Relaxed crystal structures

Cu2ZnSiTeSe3 (Cm), relaxed in r2SCAN+rVV10:
{"group": "Cm", "cell": {"a": 7.986, "b": 7.9, "c": 6.855, "beta": 125.03}, "sites": [["Cu", "4b", 0, 0.2354, 0], ["Zn", "2a", 0.4963, 0, 0.4785], ["Si", "2a", 0.9777, 0, 0.4794], ["Te", "2a", 0.362, 0, 0.7489], ["Se", "2a", 0.8734, 0, 0.731], ["Se", "4b", 0.3644, 0.2635, 0.2334]]}

Cu2ZnGeTeSe3 (Cm), relaxed in r2SCAN+rVV10:
{"group": "Cm", "cell": {"a": 8.05, "b": 7.984, "c": 6.925, "beta": 125.13}, "sites": [["Cu", "4b", 0, 0.2354, 0], ["Zn", "2a", 0.495, 0, 0.4762], ["Ge", "2a", 0.9794, 0, 0.4824], ["Te", "2a", 0.373, 0, 0.7555], ["Se", "2a", 0.8689, 0, 0.7403], ["Se", "4b", 0.362, 0.2557, 0.2265]]}

Ag2ZnSiTe4 (I-42m), relaxed in r2SCAN+rVV10:
{"group": "I-42m", "cell": {"a": 6.053, "c": 12.871}, "sites": [["Zn", "2a", 0, 0, 0], ["Si", "2b", 0, 0, 0.5], ["Ag", "4d", 0, 0.5, 0.25], ["Te", "8i", 0.2599, 0.2599, 0.1164]]}
